Relaxed point defects in Bi3SbO8 (P-1)

Each is one defect in a periodic cell, named by the atoms that it adds and removes. Nearby atoms may have rearranged, and its site needn't be the most stable one. Unless it was free, the lattice is the bulk crystal's, which may come from another functional.

One O vacancy (Bi15O39Sb5, charge -4), loosely relaxed in r2SCAN:
59
Lattice="6.1157 5.1376 -5.3847 8.6145 -4.7006 -0.0651 -1.3319 -8.6821 -5.3172" pbc="T T T"
O 6.835 -3.201 -9.836
Bi 12.249 -7.484 -9.652
O 10.83 -9.443 -8.998
O 8.934 -4.802 -8.805
Sb 9.264 -8.583 -8.155
O 10.583 -7.073 -8.039
O 3.98 -6.819 -7.992
O 6.181 -5.264 -7.991
Sb 7.465 -3.758 -8.015
O 8.729 -2.265 -8.017
O 12.419 -3.702 -7.508
O 7.811 -7.58 -7.322
O 5.923 -2.743 -7.265
Bi 10.562 -5.207 -6.895
Bi 4.258 -5.145 -6.672
Bi 9.095 -0.551 -6.652
Bi 6.311 -9.773 -6.547
O 9.974 -9.214 -6.353
O 3.549 -8.986 -6.309
O 8.243 -4.346 -6.276
O 6.163 0.141 -6.342
O 7.566 -11.396 -5.744
O 3.7 -1.801 -5.745
O 5.424 -6.544 -5.614
O 10.168 -2.053 -5.601
Bi 12.365 -1.955 -5.575
O 8.392 2.757 -5.633
Bi 0.979 -6.41 -5.371
Bi 5.732 -1.755 -5.395
Bi 7.639 -6.428 -5.336
O 3.03 -6.254 -5.084
O 9.884 -6.26 -5.142
O 7.767 -1.715 -5.135
O 5.96 3.179 -5.037
O 5.384 -10.66 -4.669
O 7.418 -8.612 -4.578
O 5.427 -3.752 -4.583
O 9.832 0.664 -4.571
O 3.282 0.923 -4.373
Bi 4.331 -7.718 -4.102
Bi 9.029 -3.136 -4.053
Bi 2.604 -2.906 -4.081
Bi 7.259 1.722 -4.027
O 5.595 -0.602 -3.634
O 0.815 -5.484 -3.475
O 7.512 -5.334 -3.234
O 9.4 -1.443 -2.764
O 2.869 -1.255 -2.754
O 4.873 -6.033 -2.66
Sb -0.536 -4.324 -2.729
Sb 5.948 -4.34 -2.684
Sb 4.102 0.306 -2.708
O 0.666 -2.822 -2.61
O 7.109 -2.753 -2.606
O 4.257 -3.526 -2.162
O 2.551 1.152 -1.807
Bi 1.033 -1.023 -1.286
O 6.373 -4.625 -0.711
Bi 4.456 -2.427 -0.082

One O vacancy (Bi15O39Sb5, charge -5, atomic moments summing to 0.9 μB), loosely relaxed in r2SCAN:
59
Lattice="6.1157 5.1376 -5.3847 8.6145 -4.7006 -0.0651 -1.3319 -8.6821 -5.3172" pbc="T T T"
O 6.757 -3.202 -9.785
Bi 12.289 -7.499 -9.69
O 10.818 -9.424 -9.036
O 8.905 -4.821 -8.822
Sb 9.288 -8.547 -8.141
O 10.551 -6.996 -8.105
O 3.964 -6.803 -7.982
O 6.148 -5.28 -7.989
Sb 7.428 -3.792 -8.013
O 8.772 -2.367 -7.972
O 12.474 -3.638 -7.634
O 7.825 -7.565 -7.288
O 5.935 -2.714 -7.236
Bi 10.555 -5.161 -6.94
Bi 9.079 -0.597 -6.711
Bi 6.283 -9.854 -6.557
Bi 4.219 -5.146 -6.627
O 10.154 -9.081 -6.412
O 3.592 -9.007 -6.3
O 8.175 -4.458 -6.267
O 6.091 0.223 -6.212
O 7.413 -11.669 -5.958
O 3.693 -1.761 -5.782
O 5.473 -6.546 -5.618
O 10.164 -2.079 -5.595
Bi 12.362 -1.948 -5.588
O 8.407 2.793 -5.616
Bi 5.717 -1.741 -5.366
Bi 10.576 2.651 -5.44
Bi 7.678 -6.526 -5.284
Bi 0.874 -6.287 -5.331
O 9.898 -6.17 -5.157
O 3.029 -6.262 -5.084
O 7.761 -1.742 -5.143
O 5.951 3.241 -5.042
O 7.723 -8.895 -4.657
O 5.417 -10.642 -4.648
O 5.326 -3.734 -4.581
O 9.79 0.672 -4.536
O 3.303 0.94 -4.372
Bi 4.282 -7.748 -4.186
Bi 2.581 -2.877 -4.109
Bi 9.029 -3.129 -4.026
Bi 7.221 1.75 -4.049
O 5.586 -0.603 -3.603
O 7.482 -5.271 -3.256
O 1.034 -5.467 -3.221
O 2.887 -1.25 -2.766
O 4.849 -6.044 -2.678
Sb -0.433 -4.342 -2.684
Sb 5.893 -4.337 -2.7
O 7.013 -2.713 -2.69
O 9.466 -1.453 -2.702
Sb 4.099 0.32 -2.686
O 0.648 -2.754 -2.635
O 4.195 -3.545 -2.155
O 2.579 1.099 -1.742
Bi 1.102 -0.918 -1.259
O 6.295 -4.592 -0.718

One interstitial Bi atom (Bi16O40Sb5, charge +1), loosely relaxed in r2SCAN:
61
Lattice="6.1157 5.1376 -5.3847 8.6145 -4.7006 -0.0651 -1.3319 -8.6821 -5.3172" pbc="T T T"
Bi 9.083 -5.942 -10.637
O 6.708 -3.697 -9.794
Bi 12.53 -7.167 -9.48
O 10.911 -9.506 -8.84
O 9.053 -4.845 -8.828
O 12.75 -5.263 -8.294
Sb 9.428 -8.427 -8.074
O 8.578 -2.315 -8.101
O 10.679 -6.948 -8.045
O 6.238 -5.54 -7.98
Sb 7.451 -3.976 -8.027
O 4.042 -7.128 -7.889
Sb 5.442 0.891 -7.826
O 5.886 -2.963 -7.277
O 7.979 -7.459 -7.06
O 12.473 -2.952 -7.098
Bi 10.983 -5.216 -6.756
Bi 4.287 -5.255 -6.75
Bi 8.945 -0.64 -6.707
O 3.255 -9.191 -6.34
O 9.967 -9.193 -6.314
O 8.217 -4.372 -6.251
O 6.151 0.009 -6.227
O 7.688 -11.642 -5.693
Bi 7.893 -9.472 -5.656
O 8.374 2.619 -5.658
O 5.731 -6.435 -5.551
O 3.655 -1.917 -5.619
O 10.265 -1.871 -5.566
Bi 5.721 -1.951 -5.435
Bi 12.352 -1.786 -5.376
Bi 7.748 -6.184 -5.318
O 5.058 -10.881 -5.247
Bi 1.356 -6.91 -5.087
O 9.794 -6.39 -5.137
O 3.454 -6.32 -5.089
O 7.772 -1.746 -5.104
O 5.831 2.883 -5.09
O 11.924 -3.744 -4.608
O 5.333 -3.794 -4.46
O 10.016 0.849 -4.491
O 7.214 -7.912 -4.09
Bi 7.209 1.556 -4.096
Bi 4.7 -7.609 -3.922
Bi 2.427 -3.054 -3.945
Bi 9.164 -2.969 -3.851
O 0.552 -5.066 -3.744
O 5.36 -0.849 -3.599
O 7.624 -5.203 -3.439
O 2.641 -1.238 -2.824
O 9.325 -1.118 -2.793
Sb 3.874 0.264 -2.815
O 4.778 -5.903 -2.655
Sb 5.999 -4.368 -2.645
O 7.18 -2.808 -2.627
O 0.716 -2.888 -2.369
O 2.472 1.222 -1.928
O 4.48 -3.4 -1.825
Bi 6.649 -0.927 -1.821
Bi 0.936 -1.016 -1.247
O 6.687 -5.023 -0.857

One interstitial Bi atom (Bi16O40Sb5, charge +3), loosely relaxed in r2SCAN:
61
Lattice="6.1157 5.1376 -5.3847 8.6145 -4.7006 -0.0651 -1.3319 -8.6821 -5.3172" pbc="T T T"
O 6.695 -3.136 -9.801
Bi 12.384 -7.538 -9.435
O 10.906 -9.348 -8.994
O 8.961 -4.738 -8.885
O 12.768 -5.186 -8.504
Sb 7.374 -3.82 -8.071
Sb 9.361 -8.493 -8.028
O 6.159 -5.363 -8.038
O 10.706 -7.058 -7.937
O 4.019 -7.014 -7.924
Sb 5.613 0.842 -7.893
O 8.587 -2.28 -7.844
O 5.78 -2.886 -7.295
O 12.613 -2.952 -7.221
O 7.815 -7.639 -7.113
Bi 10.92 -5.224 -6.849
Bi 4.267 -5.279 -6.606
Bi 8.969 -0.441 -6.633
O 3.477 -9.2 -6.293
O 1.493 -4.53 -6.258
O 8.047 -4.401 -6.264
O 6.116 0.038 -6.195
O 10.267 -1.966 -5.731
O 3.603 -1.822 -5.684
O 7.527 -11.117 -5.63
O 5.602 -6.604 -5.5
Bi 5.639 -1.912 -5.484
Bi 12.353 -1.847 -5.458
O 8.339 2.992 -5.544
Bi 7.66 -6.311 -5.423
Bi 10.39 2.795 -5.41
Bi 0.963 -6.353 -5.27
Bi 6.237 -9.512 -5.154
O 9.739 -6.235 -5.189
O 4.968 -11.299 -5.067
O 3.05 -6.418 -5.111
O 5.797 3.113 -5.089
O 7.701 -1.7 -4.885
O 5.268 -3.753 -4.486
O 7.802 -8.204 -4.371
O 11.844 -3.66 -4.431
O 9.906 0.928 -4.444
Bi 9.381 -3.251 -4.163
Bi 7.153 1.794 -4.157
Bi 2.398 -2.961 -4.027
Bi 4.205 -7.587 -3.792
O 5.328 -0.861 -3.65
O 7.462 -5.431 -3.52
O 0.979 -5.288 -3.409
O 9.569 -1.396 -3.004
O 2.658 -1.156 -2.819
Bi 7.39 -0.983 -2.789
O 4.566 -5.794 -2.72
Sb 5.955 -4.39 -2.704
O 7.351 -3.042 -2.558
Sb 3.994 0.261 -2.641
O 0.828 -2.893 -2.311
O 4.379 -3.449 -1.838
O 2.472 1.173 -1.75
Bi 0.899 -0.914 -1.396
O 6.618 -5.091 -0.942

One interstitial Bi atom (Bi16O40Sb5, charge +5), loosely relaxed in r2SCAN:
61
Lattice="6.1157 5.1376 -5.3847 8.6145 -4.7006 -0.0651 -1.3319 -8.6821 -5.3172" pbc="T T T"
O 6.606 -3.336 -9.869
Bi 12.458 -7.176 -9.445
O 10.93 -9.455 -8.916
O 8.984 -4.667 -8.876
Sb 9.359 -8.486 -8.213
Sb 7.411 -3.725 -8.104
O 8.571 -2.148 -8.095
O 3.986 -6.942 -8.04
O 12.761 -5.5 -8.042
O 10.638 -7.048 -7.922
O 6.387 -5.446 -7.884
Sb 5.302 0.735 -7.853
O 12.408 -2.969 -7.2
O 5.839 -2.888 -7.236
Bi 6.135 -9.856 -6.784
O 8.007 -7.696 -6.812
Bi 4.048 -5.198 -6.834
Bi 10.994 -5.268 -6.655
Bi 8.99 -0.547 -6.632
O 10.077 -9.335 -6.434
O 3.382 -9.053 -6.259
O 8.203 -4.149 -6.308
O 6.192 0.115 -6.233
Bi 7.324 -5.893 -5.755
O 5.408 -6.517 -5.652
O 8.356 2.704 -5.699
O 7.571 -11.065 -5.58
O 10.339 -1.845 -5.595
O 3.679 -1.957 -5.461
Bi 0.999 -6.683 -5.407
Bi 12.411 -1.903 -5.379
Bi 5.79 -1.804 -5.418
Bi 2.96 -10.893 -5.293
O 3.031 -6.362 -5.194
O 9.481 -6.221 -5.182
O 5.89 2.849 -5.196
O 5.032 -10.969 -5.132
O 7.828 -1.707 -5.106
Bi 9.125 -8.211 -4.956
O 3.377 0.875 -4.502
O 9.931 1.009 -4.493
O 5.381 -3.671 -4.386
O 7.176 -8.396 -4.335
Bi 7.181 1.534 -4.1
Bi 9.204 -3.066 -4.031
Bi 4.39 -7.609 -3.931
O 7.457 -5.425 -3.701
O 0.743 -5.273 -3.7
Bi 3.349 -3.182 -3.611
O 5.608 -0.774 -3.548
O 9.368 -1.218 -2.883
O 4.629 -5.74 -2.821
O 2.816 -1.297 -2.811
O 0.61 -3.009 -2.66
Sb 4.074 0.213 -2.748
Sb 6.122 -4.466 -2.635
O 7.423 -3.017 -2.56
O 2.466 1.149 -1.973
O 4.633 -3.328 -1.835
Bi 0.897 -1.17 -1.47
O 6.769 -5.172 -0.929

One interstitial Bi atom (Bi16O40Sb5, charge -1), loosely relaxed in r2SCAN:
61
Lattice="6.1157 5.1376 -5.3847 8.6145 -4.7006 -0.0651 -1.3319 -8.6821 -5.3172" pbc="T T T"
Bi 9.034 -5.898 -10.621
O 7.201 -3.908 -10.086
Bi 12.548 -7.175 -9.408
O 10.937 -9.49 -8.825
O 9.085 -4.995 -8.67
O 12.774 -5.244 -8.258
O 6.246 -5.59 -8.115
Sb 7.431 -4.025 -8.133
O 8.601 -2.371 -8.105
Sb 9.466 -8.407 -8.034
O 10.737 -6.958 -7.954
O 4.056 -7.106 -7.918
O 5.831 -2.94 -7.799
Sb 5.479 0.95 -7.819
O 12.495 -2.941 -7.094
O 8 -7.485 -7.015
Bi 4.355 -5.283 -6.778
Bi 11.009 -5.168 -6.74
Bi 8.953 -0.606 -6.735
O 3.299 -9.184 -6.345
O 10.006 -9.149 -6.26
O 7.871 -4.265 -6.208
O 6.246 0.205 -6.215
O 8.355 2.452 -5.804
O 7.713 -11.719 -5.641
Bi 7.913 -9.517 -5.633
O 5.739 -6.535 -5.633
Bi 5.781 -2.04 -5.563
O 3.575 -1.84 -5.58
O 10.323 -1.831 -5.595
Bi 12.382 -1.74 -5.393
Bi 7.728 -6.172 -5.317
O 5.029 -10.864 -5.249
Bi 1.387 -6.927 -5.063
O 3.461 -6.363 -5.131
O 9.76 -6.262 -5.133
O 5.853 2.941 -5.091
O 7.941 -1.478 -5
O 11.939 -3.693 -4.599
O 5.137 -3.911 -4.406
O 10.06 0.868 -4.446
Bi 7.147 1.431 -4.234
O 7.18 -7.931 -4.12
Bi 2.489 -2.998 -4.029
Bi 4.709 -7.646 -3.945
Bi 9.157 -2.88 -3.933
O 0.554 -5.054 -3.713
O 5.356 -0.826 -3.598
O 7.58 -5.21 -3.461
O 2.672 -1.216 -2.819
Sb 3.906 0.28 -2.826
Sb 5.945 -4.386 -2.687
O 7.147 -2.823 -2.699
O 9.425 -1.153 -2.715
O 4.814 -5.994 -2.639
O 0.655 -2.746 -2.507
Bi 6.643 -0.958 -1.852
O 2.539 1.248 -1.895
O 4.471 -3.434 -1.785
Bi 0.977 -0.99 -1.286
O 6.696 -5.011 -0.906

One interstitial Bi atom (Bi16O40Sb5, charge +2, atomic moments summing to 0.9 μB), loosely relaxed in r2SCAN:
61
Lattice="6.1157 5.1376 -5.3847 8.6145 -4.7006 -0.0651 -1.3319 -8.6821 -5.3172" pbc="T T T"
Bi 9.086 -5.93 -10.637
O 6.793 -3.647 -9.814
Bi 12.498 -7.16 -9.471
O 10.927 -9.492 -8.843
O 9.063 -4.853 -8.808
O 12.746 -5.271 -8.294
Sb 9.43 -8.432 -8.078
O 8.561 -2.293 -8.112
O 10.689 -6.961 -8.027
O 6.229 -5.51 -8.018
Sb 7.468 -3.966 -8.012
O 4.054 -7.13 -7.889
Sb 5.443 0.867 -7.834
O 5.878 -2.978 -7.283
O 7.972 -7.45 -7.055
O 12.476 -2.971 -7.096
Bi 4.295 -5.253 -6.779
Bi 10.971 -5.219 -6.737
Bi 8.951 -0.619 -6.7
O 3.271 -9.191 -6.335
O 9.949 -9.22 -6.307
O 8.196 -4.373 -6.225
O 6.162 -0.006 -6.239
Bi 7.87 -9.447 -5.678
O 8.372 2.645 -5.651
O 7.784 -11.635 -5.649
O 5.693 -6.463 -5.565
O 3.656 -1.914 -5.615
O 10.265 -1.871 -5.574
Bi 5.724 -1.959 -5.441
Bi 12.353 -1.787 -5.378
Bi 7.727 -6.189 -5.307
O 5.072 -10.88 -5.246
Bi 1.344 -6.891 -5.083
O 9.778 -6.403 -5.141
O 3.381 -6.315 -5.071
O 7.774 -1.747 -5.105
O 5.831 2.877 -5.102
O 11.898 -3.726 -4.575
O 5.331 -3.797 -4.46
O 10.022 0.86 -4.491
O 7.205 -7.922 -4.092
Bi 7.21 1.552 -4.112
Bi 2.45 -3.042 -3.953
Bi 4.697 -7.624 -3.901
Bi 9.156 -2.963 -3.871
O 0.558 -5.111 -3.776
O 5.355 -0.847 -3.61
O 7.612 -5.218 -3.442
O 2.634 -1.221 -2.827
O 9.328 -1.115 -2.799
Sb 3.883 0.267 -2.802
O 4.769 -5.9 -2.664
Sb 5.993 -4.365 -2.641
O 7.197 -2.822 -2.606
O 0.72 -2.917 -2.387
O 2.516 1.237 -1.862
O 4.476 -3.389 -1.826
Bi 6.642 -0.931 -1.838
Bi 0.916 -1.041 -1.28
O 6.684 -5.026 -0.862

One interstitial Bi atom (Bi16O40Sb5, charge +4, atomic moments summing to 0.9 μB), loosely relaxed in r2SCAN:
61
Lattice="6.1157 5.1376 -5.3847 8.6145 -4.7006 -0.0651 -1.3319 -8.6821 -5.3172" pbc="T T T"
O 6.688 -3.136 -9.812
Bi 12.399 -7.536 -9.423
O 10.904 -9.356 -8.982
O 8.967 -4.724 -8.902
O 12.756 -5.192 -8.506
Sb 7.375 -3.815 -8.082
Sb 9.371 -8.482 -8.022
O 6.172 -5.371 -8.03
O 4.032 -7.021 -7.917
O 10.717 -7.048 -7.939
O 8.592 -2.278 -7.855
Sb 5.602 0.837 -7.883
O 5.781 -2.88 -7.305
O 12.602 -2.963 -7.214
O 7.812 -7.654 -7.106
Bi 10.916 -5.218 -6.832
Bi 4.264 -5.284 -6.601
Bi 8.973 -0.438 -6.637
O 3.481 -9.197 -6.29
O 1.497 -4.524 -6.251
O 8.047 -4.389 -6.271
O 6.124 0.039 -6.186
O 10.265 -1.964 -5.732
O 3.608 -1.81 -5.668
O 7.526 -11.115 -5.637
O 5.605 -6.638 -5.512
Bi 5.642 -1.916 -5.483
O 8.321 2.976 -5.55
Bi 7.661 -6.299 -5.436
Bi 12.348 -1.844 -5.45
Bi 10.375 2.801 -5.42
Bi 0.968 -6.348 -5.269
O 9.731 -6.238 -5.185
O 4.975 -11.279 -5.089
Bi 6.245 -9.527 -5.138
O 3.056 -6.436 -5.112
O 5.797 3.109 -5.09
O 7.707 -1.701 -4.878
O 5.277 -3.761 -4.49
O 7.766 -8.205 -4.372
O 11.854 -3.663 -4.429
O 9.913 0.939 -4.44
Bi 9.39 -3.264 -4.175
Bi 7.143 1.788 -4.147
Bi 2.401 -2.957 -4.026
Bi 4.212 -7.59 -3.79
O 5.343 -0.866 -3.632
O 7.458 -5.428 -3.52
O 0.967 -5.283 -3.412
O 9.555 -1.383 -3.001
O 2.66 -1.155 -2.811
Bi 7.4 -0.992 -2.803
O 4.571 -5.802 -2.724
Sb 5.953 -4.393 -2.701
O 7.367 -3.047 -2.554
Sb 3.989 0.267 -2.635
O 0.803 -2.883 -2.336
O 4.379 -3.454 -1.84
O 2.469 1.194 -1.757
Bi 0.887 -0.912 -1.404
O 6.612 -5.081 -0.931

One interstitial Sb atom (Bi15O40Sb6, charge +1), loosely relaxed in r2SCAN:
61
Lattice="6.1157 5.1376 -5.3847 8.6145 -4.7006 -0.0651 -1.3319 -8.6821 -5.3172" pbc="T T T"
O 6.409 -3.49 -9.712
Bi 12.479 -6.927 -9.566
O 8.993 -4.711 -8.966
O 10.953 -9.567 -8.926
Sb 9.413 -8.543 -8.295
O 8.436 -2.166 -8.187
O 3.978 -7.052 -8.087
O 10.71 -7.052 -8.132
O 12.733 -5.372 -8.05
Sb 7.416 -3.875 -8.067
O 6.365 -5.563 -7.945
Sb 5.4 0.828 -7.811
O 5.84 -3.04 -7.155
O 12.462 -2.892 -7.215
Bi 5.989 -9.679 -7.067
O 8.017 -7.764 -7.009
Bi 4.231 -5.32 -6.785
Bi 8.918 -0.662 -6.684
O 10.088 -9.34 -6.55
Bi 10.93 -5.489 -6.595
O 8.455 -4.271 -6.438
O 3.007 -8.934 -6.276
O 6.161 -0.041 -6.233
O 12.656 0.161 -6.057
O 5.476 -6.785 -5.763
O 7.6 -10.43 -5.705
O 8.359 2.726 -5.684
O 10.302 -1.909 -5.594
O 3.669 -2.172 -5.468
Bi 2.95 -10.892 -5.375
Sb 8.639 -8.74 -5.398
Bi 1.227 -6.906 -5.395
Bi 5.751 -1.983 -5.364
Bi 12.382 -1.88 -5.417
O 5.031 -10.709 -5.26
Bi 7.417 -5.88 -5.289
O 5.848 2.86 -5.182
O 9.698 -7.062 -5.078
O 7.792 -1.801 -5.121
O 3.217 -6.102 -5.001
O 3.45 0.785 -4.704
O 9.993 0.989 -4.568
O 5.771 -3.961 -4.46
O 7.21 -8.167 -4.214
Bi 7.242 1.596 -4.114
Bi 4.456 -7.561 -3.982
Bi 9.239 -3.106 -4.003
O 0.678 -5.046 -3.74
Bi 2.687 -3.179 -3.655
O 5.462 -0.951 -3.505
O 7.621 -5.481 -3.089
O 9.307 -1.19 -3.075
O 2.589 -1.214 -2.918
Sb 3.949 0.214 -2.875
O 4.723 -5.826 -2.665
Sb 6.085 -4.409 -2.512
O 7.449 -2.976 -2.452
O 0.72 -2.981 -2.32
O 2.422 1.289 -2.266
O 4.566 -3.245 -1.923
Bi 0.809 -1.066 -1.368

One interstitial Sb atom (Bi15O40Sb6, charge +3), loosely relaxed in r2SCAN:
61
Lattice="6.1157 5.1376 -5.3847 8.6145 -4.7006 -0.0651 -1.3319 -8.6821 -5.3172" pbc="T T T"
O 6.429 -3.522 -9.755
Bi 12.462 -6.969 -9.553
O 10.989 -9.462 -8.978
O 8.973 -4.754 -8.904
Sb 9.426 -8.512 -8.289
O 10.699 -7.012 -8.102
O 12.752 -5.357 -8.081
Sb 7.375 -3.907 -8.069
O 8.521 -2.274 -8.114
O 4.034 -7.041 -7.994
O 6.324 -5.575 -7.925
Sb 5.423 0.844 -7.801
O 5.838 -3.011 -7.175
O 12.454 -2.912 -7.23
Bi 5.943 -9.729 -7.038
O 7.953 -7.791 -6.956
Bi 4.235 -5.223 -6.81
Bi 11.016 -5.379 -6.656
Bi 8.919 -0.663 -6.654
O 10.131 -9.305 -6.541
O 3.092 -8.988 -6.264
O 8.304 -4.392 -6.314
O 6.168 -0.01 -6.211
O 7.618 -10.504 -5.702
O 8.339 2.729 -5.664
O 10.303 -1.936 -5.61
O 5.574 -6.462 -5.53
O 3.64 -2.057 -5.494
Bi 2.93 -10.91 -5.354
Sb 8.657 -8.848 -5.39
Bi 1.263 -6.941 -5.368
Bi 7.558 -6.073 -5.37
Bi 5.742 -1.94 -5.366
Bi 12.381 -1.858 -5.437
O 5.015 -10.778 -5.255
O 5.841 2.861 -5.161
O 9.555 -7.011 -5.115
O 3.316 -6.318 -5.146
O 7.795 -1.862 -5.14
O 3.468 0.847 -4.647
O 9.996 0.975 -4.573
O 5.403 -3.81 -4.418
O 7.217 -8.183 -4.268
Bi 7.193 1.562 -4.111
Bi 9.255 -3.09 -3.965
Bi 4.482 -7.624 -3.891
O 0.698 -5.053 -3.699
Bi 2.778 -3.118 -3.668
O 5.506 -0.897 -3.505
O 7.57 -5.377 -3.408
O 9.332 -1.169 -3.043
O 2.62 -1.188 -2.906
Sb 3.992 0.233 -2.839
O 4.68 -5.843 -2.681
Sb 6.01 -4.395 -2.617
O 7.389 -2.98 -2.526
O 0.692 -2.939 -2.36
O 2.465 1.278 -2.177
O 4.487 -3.287 -1.903
Bi 0.828 -1.088 -1.333
O 6.659 -5.048 -0.865

One interstitial Sb atom (Bi15O40Sb6, charge +5), loosely relaxed in r2SCAN:
61
Lattice="6.1157 5.1376 -5.3847 8.6145 -4.7006 -0.0651 -1.3319 -8.6821 -5.3172" pbc="T T T"
Bi 9.124 -5.995 -10.647
Bi 12.504 -7.17 -9.353
O 8.965 -4.747 -8.947
O 10.997 -9.36 -8.817
O 12.731 -5.374 -8.202
Sb 9.37 -8.503 -8.074
Sb 7.403 -3.755 -8.114
O 3.904 -6.948 -8.021
O 10.585 -6.939 -8.047
O 6.261 -5.374 -8.022
O 8.755 -2.327 -8.044
Sb 5.597 0.543 -7.996
O 7.738 -7.661 -7.325
O 5.878 -2.795 -7.265
O 12.663 -3.105 -6.987
Bi 6.241 -9.839 -6.788
Bi 4.246 -5.164 -6.771
Bi 10.864 -5.178 -6.777
Bi 9.033 -0.67 -6.636
O 8.176 -4.379 -6.38
O 10.041 -9.089 -6.292
O 6.308 0.044 -6.258
O 3.389 -9.185 -6.203
Bi 7.586 -6.278 -5.819
O 5.553 -6.59 -5.741
O 10.452 -1.961 -5.588
O 3.614 -1.799 -5.616
O 8.392 2.687 -5.556
O 7.556 -10.957 -5.459
Bi 1.003 -6.309 -5.436
Bi 5.726 -1.808 -5.385
O 5.069 -11.21 -5.316
O 9.612 -6.353 -5.265
O 3.067 -6.305 -5.206
O 7.839 -1.813 -5.155
Bi 12.477 -2.017 -5.048
O 5.905 2.98 -5.003
O 0.623 -8.262 -4.496
O 5.146 -3.661 -4.514
O 10.033 0.766 -4.539
O 3.3 0.789 -4.384
Bi 4.171 -7.87 -4.293
O 7.126 -8.074 -4.189
Bi 9.206 -3.138 -4.065
Bi 2.408 -2.938 -4.139
Bi 7.206 1.537 -3.99
O 7.416 -5.207 -3.864
O 1 -5.25 -3.561
O 5.583 -0.815 -3.51
O 5.086 -6.053 -2.963
Sb 5.857 -4.162 -2.778
O 9.485 -1.385 -2.786
Sb 6.984 -6.727 -2.738
O 2.705 -1.282 -2.734
Sb 4.06 0.143 -2.655
O 7.336 -2.944 -2.642
O 0.264 -2.702 -2.426
O 4.34 -3.516 -1.82
O 2.501 1.126 -1.814
O 6.843 -5.394 -1.267
Bi 1.174 -0.889 -1.09

One interstitial Sb atom (Bi15O40Sb6, charge -1), loosely relaxed in r2SCAN:
61
Lattice="6.1157 5.1376 -5.3847 8.6145 -4.7006 -0.0651 -1.3319 -8.6821 -5.3172" pbc="T T T"
Bi 9.044 -5.924 -10.695
O 6.652 -3.326 -9.935
Bi 12.535 -7.577 -9.452
O 10.989 -9.356 -9.01
O 8.86 -4.807 -8.848
O 12.907 -5.237 -8.456
O 6.175 -5.553 -8.061
Sb 7.211 -3.9 -8.141
Sb 9.506 -8.427 -8.004
O 10.831 -6.953 -8.02
O 4.008 -7.021 -7.929
Sb 5.741 0.912 -7.852
O 8.434 -2.364 -7.784
O 5.505 -3.052 -7.561
O 12.652 -2.955 -7.288
O 7.926 -7.598 -7.145
Bi 11.044 -5.201 -6.76
Bi 4.318 -5.295 -6.569
Bi 8.911 -0.463 -6.635
O 1.75 -4.284 -6.276
O 3.352 -9.181 -6.209
O 7.736 -4.381 -6.23
O 6.149 0.263 -6.083
O 7.237 -10.962 -5.723
O 10.332 -1.994 -5.729
O 8.325 2.728 -5.654
O 3.658 -1.749 -5.593
O 5.609 -6.71 -5.49
Bi 5.81 -2.027 -5.486
Bi 12.405 -1.859 -5.5
Bi 7.654 -6.36 -5.432
Bi 0.908 -6.227 -5.352
O 9.732 -6.184 -5.229
O 4.954 -11.259 -5.095
O 3.088 -6.391 -5.12
O 5.841 3.084 -5.092
Sb 6.186 -9.592 -4.849
O 8.029 -1.474 -4.643
O 3.349 0.992 -4.454
O 7.855 -8.366 -4.446
O 5.054 -3.91 -4.428
O 10.004 0.873 -4.409
Bi 7.062 1.593 -4.182
Bi 9.45 -3.128 -4.074
Bi 2.445 -2.983 -4.11
Bi 4.069 -7.655 -3.826
O 7.385 -5.539 -3.529
O 5.45 -0.862 -3.547
O 1.146 -5.21 -3.169
O 2.74 -1.223 -2.822
Sb 5.89 -4.486 -2.744
O 7.298 -3.117 -2.732
O 9.757 -1.411 -2.735
Sb 4.048 0.207 -2.674
O 4.56 -5.935 -2.644
O 0.753 -2.676 -2.49
Bi 7.491 -1.048 -2.524
O 2.509 1.133 -1.888
O 4.385 -3.518 -1.802
Bi 1.06 -0.872 -1.336
O 6.63 -5.111 -0.985

One interstitial Sb atom (Bi15O40Sb6, charge +2, atomic moments summing to 0.9 μB), loosely relaxed in r2SCAN:
61
Lattice="6.1157 5.1376 -5.3847 8.6145 -4.7006 -0.0651 -1.3319 -8.6821 -5.3172" pbc="T T T"
O 6.437 -3.444 -9.737
Bi 12.465 -6.938 -9.568
O 10.957 -9.553 -8.932
O 8.982 -4.713 -8.949
Sb 9.41 -8.543 -8.296
O 8.484 -2.181 -8.165
O 4.008 -7.05 -8.055
O 10.7 -7.052 -8.121
O 12.729 -5.381 -8.053
Sb 7.422 -3.86 -8.053
O 6.321 -5.52 -7.977
Sb 5.397 0.814 -7.809
O 5.846 -3.017 -7.173
O 12.458 -2.901 -7.216
Bi 5.988 -9.703 -7.074
O 8.011 -7.776 -7.004
Bi 4.226 -5.271 -6.824
Bi 8.926 -0.64 -6.673
Bi 10.948 -5.492 -6.594
O 10.09 -9.361 -6.545
O 8.422 -4.27 -6.398
O 3.035 -8.955 -6.266
O 6.155 -0.034 -6.22
O 12.669 0.145 -6.1
O 7.638 -10.48 -5.7
O 5.459 -6.639 -5.66
O 8.353 2.752 -5.679
O 10.302 -1.909 -5.608
O 3.675 -2.162 -5.47
Bi 2.947 -10.898 -5.368
Sb 8.645 -8.754 -5.396
Bi 1.213 -6.897 -5.403
Bi 5.758 -1.977 -5.363
Bi 12.38 -1.876 -5.422
O 5.032 -10.713 -5.251
Bi 7.445 -5.907 -5.293
O 5.845 2.869 -5.182
O 9.688 -7.066 -5.078
O 3.206 -6.246 -5.098
O 7.798 -1.796 -5.122
O 3.438 0.815 -4.654
O 9.992 0.983 -4.574
O 5.744 -3.938 -4.47
O 7.204 -8.192 -4.228
Bi 7.233 1.594 -4.13
Bi 9.23 -3.1 -4.022
Bi 4.471 -7.604 -3.93
O 0.686 -5.064 -3.738
Bi 2.697 -3.161 -3.648
O 5.482 -0.945 -3.495
O 7.6 -5.481 -3.146
O 9.311 -1.196 -3.072
O 2.591 -1.196 -2.924
Sb 3.976 0.214 -2.849
O 4.69 -5.817 -2.694
Sb 6.063 -4.407 -2.539
O 7.444 -2.989 -2.463
O 0.717 -2.991 -2.329
O 2.437 1.28 -2.196
O 4.554 -3.247 -1.921
Bi 0.795 -1.076 -1.39
